Relaxed crystal structures

MgInBr3 (P63/mmc), relaxed in r2SCAN+rVV10:
{"group": "P6_3/mmc", "cell": {"a": 7.265, "c": 6.372}, "sites": [["Mg", "2a", 0, 0, 0], ["In", "2d", "1/3", "2/3", 0.75], ["Br", "6h", 0.1673, 0.3346, 0.25]]}

InSbTe3 (Cmc21), relaxed in r2SCAN+rVV10:
{"group": "Cmc2_1", "cell": {"a": 4.378, "b": 22.386, "c": 7.19}, "sites": [["Sb", "4a", 0, 0.1611, 0], ["In", "4a", 0, 0.3768, 0.0637], ["Te", "4a", 0, 0.0602, 0.7271], ["Te", "4a", 0, 0.2705, 0.2712], ["Te", "4a", 0, 0.4101, 0.6915]]}
